Relaxed structures from a DFT study of cyclo[CH(SiCl2)CHCHCHCH] adsorbed on Ni/Si-terminated NiSi(111)

They can include metastable forms and reference structures, such as a clean host or a free molecule. Learned potentials proposed many of the starting structures, and made any amorphous part.

A slab (C5Cl2H5Ni42Si49), relaxed in rev-vdW-DF2 with the first 51 atoms held:
103
Lattice="12.2077 0 0 -3.6401 9.4845 0 0 0 25" pbc="T T F"
Si 10.925 0.632 6
Si 5.643 3.794 6
Si 0.36 6.955 6
Ni 10.224 2.833 6.214
Ni 4.942 5.995 6.214
Ni -0.341 9.156 6.214
Si 5.426 0.475 6.349
Si 0.144 3.637 6.349
Si 7.069 6.798 6.349
Si 1.746 1.488 6.425
Si 8.671 4.65 6.425
Si 3.389 7.811 6.425
Ni 3.874 2.291 6.56
Ni -1.409 5.453 6.56
Ni 5.516 8.614 6.56
Si 8.455 1.331 6.774
Si 3.172 4.492 6.774
Si -2.11 7.654 6.774
Ni 6.365 2.25 7.511
Ni 1.083 5.412 7.511
Ni 8.008 8.573 7.511
Ni -0.119 1.743 7.78
Ni 6.806 4.905 7.78
Ni 1.523 8.066 7.78
Si 9.998 2.662 8.517
Si 4.716 5.824 8.517
Si -0.567 8.985 8.517
Ni 2.372 1.702 8.731
Ni 9.297 4.863 8.731
Ni 4.015 8.025 8.731
Si 6.102 0.357 8.942
Si 4.499 2.505 8.866
Si 0.82 3.518 8.942
Si -0.783 5.667 8.866
Si 7.745 6.68 8.942
Si 6.142 8.828 8.866
Ni 8.229 1.16 9.077
Ni 2.947 4.321 9.077
Ni -2.336 7.483 9.077
Si 0.603 0.2 9.291
Si 7.528 3.361 9.291
Si 2.246 6.522 9.291
Ni 10.721 1.119 10.028
Ni 5.438 4.28 10.028
Ni 0.156 7.441 10.028
Ni 4.236 0.612 10.296
Ni -1.046 3.773 10.296
Ni 5.879 6.934 10.296
Si 2.147 1.531 11.033
Si 9.072 4.692 11.033
Si 3.789 7.854 11.033
Ni 1.442 3.73 11.208
Ni 8.358 6.888 11.242
Ni 6.711 0.56 11.268
Si 8.866 1.357 11.412
Si 5.168 2.39 11.433
Si 3.566 4.531 11.391
Si -1.701 7.668 11.426
Si -0.1 5.528 11.512
Si 6.811 8.704 11.473
Ni 0.378 0.007 11.586
Ni 7.303 3.149 11.589
Ni 2.035 6.348 11.585
Si -0.298 2.232 11.789
Si 6.623 5.382 11.825
Si 1.296 8.546 11.758
Ni 9.811 3.157 12.524
Ni 4.456 6.285 12.604
Ni -0.852 9.464 12.592
Ni 3.302 2.613 12.795
Ni 4.899 8.961 12.83
Ni -1.994 5.789 12.867
Si 6.509 0.191 13.642
Si 1.305 3.469 13.607
Si 8.156 6.66 13.626
Ni 5.781 2.505 13.738
Ni 0.549 5.752 13.729
Ni 7.323 8.871 13.71
Si 7.942 3.317 13.872
Si 4.25 4.342 13.93
Ni 1.036 8.27 13.942
Si 0.882 0.079 13.97
Si 9.485 1.274 14.019
Ni -0.516 1.906 13.982
Ni 6.47 5.079 14.092
Si 2.678 6.752 14.09
Si -1.11 7.552 14.069
Si 4.131 0.988 14.18
Si -1.008 4.131 14.222
Si 5.728 7.337 14.26
C 3.71 4.761 15.75
C 3.578 6.307 15.78
Si 5.7 2.818 15.914
C 5.038 6.813 15.948
H 2.801 4.232 16.067
C 5.908 5.536 16.076
Cl 3.816 1.333 16.42
C 4.97 4.433 16.568
H 6.834 5.671 16.648
H 2.943 6.654 16.612
H 5.135 7.533 16.777
Cl 7.103 2.08 17.262
H 4.794 4.447 17.662

A slab (C5Cl2H5Ni42Si49), relaxed in rev-vdW-DF2 with the first 51 atoms held:
103
Lattice="12.2077 0 0 -3.6401 9.4845 0 0 0 25" pbc="T T F"
Si 10.925 0.632 6
Si 5.643 3.794 6
Si 0.36 6.955 6
Ni 10.224 2.833 6.214
Ni 4.942 5.995 6.214
Ni -0.341 9.156 6.214
Si 5.426 0.475 6.349
Si 0.144 3.637 6.349
Si 7.069 6.798 6.349
Si 1.746 1.488 6.425
Si 8.671 4.65 6.425
Si 3.389 7.811 6.425
Ni 3.874 2.291 6.56
Ni -1.409 5.453 6.56
Ni 5.516 8.614 6.56
Si 8.455 1.331 6.774
Si 3.172 4.492 6.774
Si -2.11 7.654 6.774
Ni 6.365 2.25 7.511
Ni 1.083 5.412 7.511
Ni 8.008 8.573 7.511
Ni -0.119 1.743 7.78
Ni 6.806 4.905 7.78
Ni 1.523 8.066 7.78
Si 9.998 2.662 8.517
Si 4.716 5.824 8.517
Si -0.567 8.985 8.517
Ni 2.372 1.702 8.731
Ni 9.297 4.863 8.731
Ni 4.015 8.025 8.731
Si 6.102 0.357 8.942
Si 4.499 2.505 8.866
Si 0.82 3.518 8.942
Si -0.783 5.667 8.866
Si 7.745 6.68 8.942
Si 6.142 8.828 8.866
Ni 8.229 1.16 9.077
Ni 2.947 4.321 9.077
Ni -2.336 7.483 9.077
Si 0.603 0.2 9.291
Si 7.528 3.361 9.291
Si 2.246 6.522 9.291
Ni 10.721 1.119 10.028
Ni 5.438 4.28 10.028
Ni 0.156 7.441 10.028
Ni 4.236 0.612 10.296
Ni -1.046 3.773 10.296
Ni 5.879 6.934 10.296
Si 2.147 1.531 11.033
Si 9.072 4.692 11.033
Si 3.789 7.854 11.033
Ni 1.45 3.726 11.229
Ni 8.363 6.901 11.215
Ni 6.711 0.556 11.255
Si 8.849 1.33 11.421
Si 3.582 4.52 11.432
Si -1.704 7.662 11.414
Si 5.147 2.378 11.452
Si -0.109 5.522 11.494
Ni 2.027 6.317 11.537
Si 6.807 8.705 11.479
Ni 0.375 0.006 11.591
Ni 7.307 3.191 11.607
Si 6.621 5.399 11.736
Si -0.294 2.23 11.788
Si 1.292 8.543 11.783
Ni 9.807 3.114 12.518
Ni -0.828 9.463 12.542
Ni 4.442 6.252 12.718
Ni -1.994 5.768 12.848
Ni 3.308 2.67 12.907
Ni 4.916 8.896 12.86
Si 6.511 0.2 13.633
Ni 5.746 2.437 13.644
Si 1.295 3.479 13.646
Si 8.19 6.61 13.604
Ni 0.467 5.716 13.726
Ni 7.342 8.785 13.726
Si 7.914 2.951 13.907
Ni 6.651 4.838 13.902
Si 2.543 6.658 13.87
Si 0.91 0.019 13.961
Si 9.552 1.165 14.037
Ni -0.48 1.848 13.974
Ni 1.006 8.262 13.973
Si -1.14 7.554 14.06
Si 4.144 0.957 14.238
Si -1.06 4.065 14.217
Si 4.373 4.333 14.16
Si 5.788 7.179 14.32
Si 6.907 4.679 16.109
C 4.03 4.821 16.069
C 3.039 5.943 16.183
C 5.159 6.963 16.2
H 1.97 5.798 16.334
C 3.688 7.152 16.267
H 3.198 8.121 16.369
H 3.725 3.901 16.592
C 5.303 5.489 16.672
H 5.731 7.689 16.799
Cl 8.483 5.79 16.948
Cl 6.977 2.852 17.158
H 5.233 5.46 17.778

A slab (C5Cl2H5Ni42Si49), relaxed in rev-vdW-DF2 with the first 51 atoms held:
103
Lattice="12.2077 0 0 -3.6401 9.4845 0 0 0 25" pbc="T T F"
Si 10.925 0.632 6
Si 5.643 3.794 6
Si 0.36 6.955 6
Ni 10.224 2.833 6.214
Ni 4.942 5.995 6.214
Ni -0.341 9.156 6.214
Si 5.426 0.475 6.349
Si 0.144 3.637 6.349
Si 7.069 6.798 6.349
Si 1.746 1.488 6.425
Si 8.671 4.65 6.425
Si 3.389 7.811 6.425
Ni 3.874 2.291 6.56
Ni -1.409 5.453 6.56
Ni 5.516 8.614 6.56
Si 8.455 1.331 6.774
Si 3.172 4.492 6.774
Si -2.11 7.654 6.774
Ni 6.365 2.25 7.511
Ni 1.083 5.412 7.511
Ni 8.008 8.573 7.511
Ni -0.119 1.743 7.78
Ni 6.806 4.905 7.78
Ni 1.523 8.066 7.78
Si 9.998 2.662 8.517
Si 4.716 5.824 8.517
Si -0.567 8.985 8.517
Ni 2.372 1.702 8.731
Ni 9.297 4.863 8.731
Ni 4.015 8.025 8.731
Si 6.102 0.357 8.942
Si 4.499 2.505 8.866
Si 0.82 3.518 8.942
Si -0.783 5.667 8.866
Si 7.745 6.68 8.942
Si 6.142 8.828 8.866
Ni 8.229 1.16 9.077
Ni 2.947 4.321 9.077
Ni -2.336 7.483 9.077
Si 0.603 0.2 9.291
Si 7.528 3.361 9.291
Si 2.246 6.522 9.291
Ni 10.721 1.119 10.028
Ni 5.438 4.28 10.028
Ni 0.156 7.441 10.028
Ni 4.236 0.612 10.296
Ni -1.046 3.773 10.296
Ni 5.879 6.934 10.296
Si 2.147 1.531 11.033
Si 9.072 4.692 11.033
Si 3.789 7.854 11.033
Ni 6.713 0.562 11.26
Ni 1.413 3.724 11.293
Ni 8.335 6.903 11.3
Si 8.855 1.363 11.415
Si 3.577 4.47 11.404
Si -0.112 5.561 11.391
Si 6.826 8.723 11.424
Si 5.192 2.366 11.518
Si -1.7 7.665 11.456
Ni 7.338 3.174 11.588
Ni 2.052 6.326 11.571
Ni -3.228 9.473 11.552
Si 6.617 5.361 11.743
Si -0.329 2.2 11.78
Si 1.314 8.546 11.823
Ni 4.486 6.278 12.534
Ni 9.741 3.13 12.636
Ni -0.801 9.457 12.598
Ni -2.007 5.756 12.747
Ni 4.932 8.907 12.802
Ni 3.313 2.593 12.896
Ni 0.55 5.579 13.54
Ni 7.447 8.816 13.618
Si 6.586 0.212 13.664
Ni 5.913 2.489 13.725
Si 1.246 3.345 13.681
Si 0.96 0.122 13.889
Si 9.513 1.15 13.933
Ni 6.289 5.036 13.946
Si 2.594 6.429 13.94
Ni -0.542 1.855 13.97
Si 4.13 4.413 13.989
Si 8.32 6.584 13.982
Ni 1.06 8.133 14.021
Si 5.891 7.265 14.059
Si 4.291 0.91 14.211
Si 8.096 3.676 14.172
Si -1.089 4.157 14.216
Si -0.99 7.054 14.403
C 10.351 4.686 15.889
C 8.771 6.539 15.911
C 8.889 4.157 15.977
C -1.931 6.258 15.969
Si 6.277 5.223 16.127
H 8.492 7.509 16.347
Cl 5.415 7.25 16.532
H 8.826 3.238 16.583
C 8.105 5.338 16.596
H -1.242 4.3 16.718
H -1.479 6.619 16.91
Cl 5.285 4.036 17.523
H 8.237 5.365 17.696

A slab (C5Cl2H5Ni42Si49), relaxed in rev-vdW-DF2 with the first 51 atoms held:
103
Lattice="12.2077 0 0 -3.6401 9.4845 0 0 0 25" pbc="T T F"
Si 10.925 0.632 6
Si 5.643 3.794 6
Si 0.36 6.955 6
Ni 10.224 2.833 6.214
Ni 4.942 5.995 6.214
Ni -0.341 9.156 6.214
Si 5.426 0.475 6.349
Si 0.144 3.637 6.349
Si 7.069 6.798 6.349
Si 1.746 1.488 6.425
Si 8.671 4.65 6.425
Si 3.389 7.811 6.425
Ni 3.874 2.291 6.56
Ni -1.409 5.453 6.56
Ni 5.516 8.614 6.56
Si 8.455 1.331 6.774
Si 3.172 4.492 6.774
Si -2.11 7.654 6.774
Ni 6.365 2.25 7.511
Ni 1.083 5.412 7.511
Ni 8.008 8.573 7.511
Ni -0.119 1.743 7.78
Ni 6.806 4.905 7.78
Ni 1.523 8.066 7.78
Si 9.998 2.662 8.517
Si 4.716 5.824 8.517
Si -0.567 8.985 8.517
Ni 2.372 1.702 8.731
Ni 9.297 4.863 8.731
Ni 4.015 8.025 8.731
Si 6.102 0.357 8.942
Si 4.499 2.505 8.866
Si 0.82 3.518 8.942
Si -0.783 5.667 8.866
Si 7.745 6.68 8.942
Si 6.142 8.828 8.866
Ni 8.229 1.16 9.077
Ni 2.947 4.321 9.077
Ni -2.336 7.483 9.077
Si 0.603 0.2 9.291
Si 7.528 3.361 9.291
Si 2.246 6.522 9.291
Ni 10.721 1.119 10.028
Ni 5.438 4.28 10.028
Ni 0.156 7.441 10.028
Ni 4.236 0.612 10.296
Ni -1.046 3.773 10.296
Ni 5.879 6.934 10.296
Si 2.147 1.531 11.033
Si 9.072 4.692 11.033
Si 3.789 7.854 11.033
Ni 6.728 0.571 11.242
Ni 1.43 3.731 11.238
Ni 8.367 6.877 11.226
Si 8.851 1.368 11.399
Si 3.58 4.479 11.416
Si -1.704 7.665 11.416
Si 6.815 8.696 11.429
Si -0.113 5.541 11.463
Si 5.199 2.371 11.551
Ni 7.325 3.189 11.628
Ni 2.027 6.328 11.576
Ni -3.251 9.482 11.556
Si -0.283 2.218 11.798
Si 6.581 5.396 11.763
Si 1.323 8.542 11.768
Ni 4.456 6.293 12.537
Ni -0.786 9.459 12.525
Ni 9.761 3.108 12.602
Ni -2.021 5.763 12.839
Ni 4.959 8.926 12.819
Ni 3.316 2.595 12.891
Si 6.584 0.177 13.607
Si 1.254 3.43 13.632
Si 8.161 6.577 13.59
Ni 7.403 8.802 13.632
Ni 0.441 5.694 13.679
Si 0.958 0.029 13.907
Ni 5.967 2.474 13.907
Ni 6.301 5.098 13.932
Si 2.565 6.383 13.947
Si 9.554 1.161 14.023
Ni -0.474 1.837 14.026
Si 8.094 3.77 14.045
Si 4.161 4.398 14.024
Si -1.069 7.55 14.026
Ni 1.132 8.185 13.957
Si 4.224 0.92 14.202
Si -1.098 4.128 14.231
Si 5.811 7.287 14.225
C 9.346 1.455 15.907
C 10.697 2.177 15.862
C 10.363 3.677 15.915
C 8.827 3.763 15.881
Si 6.524 2.081 16.063
H 9.368 0.463 16.385
H 8.432 4.658 16.384
H 11.475 1.822 16.55
C 8.34 2.442 16.488
H -1.4 4.197 16.778
Cl 6.286 0.148 16.896
Cl 5.381 3.289 17.348
H 8.415 2.458 17.594

A slab (C5Cl2H5Ni42Si49), relaxed in rev-vdW-DF2 with the first 51 atoms held:
103
Lattice="12.2077 0 0 -3.6401 9.4845 0 0 0 25" pbc="T T F"
Si 10.925 0.632 6
Si 5.643 3.794 6
Si 0.36 6.955 6
Ni 10.224 2.833 6.214
Ni 4.942 5.995 6.214
Ni -0.341 9.156 6.214
Si 5.426 0.475 6.349
Si 0.144 3.637 6.349
Si 7.069 6.798 6.349
Si 1.746 1.488 6.425
Si 8.671 4.65 6.425
Si 3.389 7.811 6.425
Ni 3.874 2.291 6.56
Ni -1.409 5.453 6.56
Ni 5.516 8.614 6.56
Si 8.455 1.331 6.774
Si 3.172 4.492 6.774
Si -2.11 7.654 6.774
Ni 6.365 2.25 7.511
Ni 1.083 5.412 7.511
Ni 8.008 8.573 7.511
Ni -0.119 1.743 7.78
Ni 6.806 4.905 7.78
Ni 1.523 8.066 7.78
Si 9.998 2.662 8.517
Si 4.716 5.824 8.517
Si -0.567 8.985 8.517
Ni 2.372 1.702 8.731
Ni 9.297 4.863 8.731
Ni 4.015 8.025 8.731
Si 6.102 0.357 8.942
Si 4.499 2.505 8.866
Si 0.82 3.518 8.942
Si -0.783 5.667 8.866
Si 7.745 6.68 8.942
Si 6.142 8.828 8.866
Ni 8.229 1.16 9.077
Ni 2.947 4.321 9.077
Ni -2.336 7.483 9.077
Si 0.603 0.2 9.291
Si 7.528 3.361 9.291
Si 2.246 6.522 9.291
Ni 10.721 1.119 10.028
Ni 5.438 4.28 10.028
Ni 0.156 7.441 10.028
Ni 4.236 0.612 10.296
Ni -1.046 3.773 10.296
Ni 5.879 6.934 10.296
Si 2.147 1.531 11.033
Si 9.072 4.692 11.033
Si 3.789 7.854 11.033
Ni 6.708 0.565 11.236
Ni 1.445 3.725 11.249
Ni 8.369 6.896 11.238
Si 8.853 1.33 11.415
Si 3.586 4.502 11.428
Si -0.114 5.539 11.426
Si -1.712 7.699 11.392
Si 5.168 2.376 11.482
Si 6.826 8.692 11.514
Ni 0.396 0.029 11.591
Ni 7.301 3.169 11.59
Ni 2.035 6.33 11.569
Si -0.338 2.233 11.77
Si 6.626 5.395 11.791
Si 1.325 8.544 11.787
Ni 9.737 3.129 12.529
Ni 4.513 6.298 12.545
Ni -0.829 9.447 12.645
Ni -1.981 5.754 12.826
Ni 3.273 2.59 12.851
Ni 4.924 8.935 12.862
Si 6.52 0.304 13.631
Si 1.242 3.37 13.627
Ni 0.477 5.605 13.618
Si 8.253 6.663 13.648
Ni 5.692 2.491 13.727
Ni 7.452 8.89 13.748
Ni -0.606 1.909 13.928
Si 2.604 6.247 13.902
Si -0.98 7.467 13.91
Si 7.835 3.177 13.955
Si 4.254 4.369 14.032
Ni 6.454 5.033 13.983
Ni 1.208 8.121 14.033
Si 1.023 0.335 14.109
Si 9.45 1.231 14.058
Si -1.115 4.083 14.213
Si 5.901 7.262 14.214
Si 4.083 0.931 14.342
C 1.741 0.542 15.943
C 3.262 0.857 16.108
Si 1.603 8.238 16.238
H 1.11 1.361 16.334
H 3.399 1.856 16.552
C -2.107 8.762 16.705
H -3.081 8.274 16.773
Cl 3.378 9.261 16.786
C 0.182 9.23 17.059
Cl 1.783 6.427 17.298
C -0.988 8.342 17.324
H -0.918 7.451 17.949
H 4.243 0.162 17.992
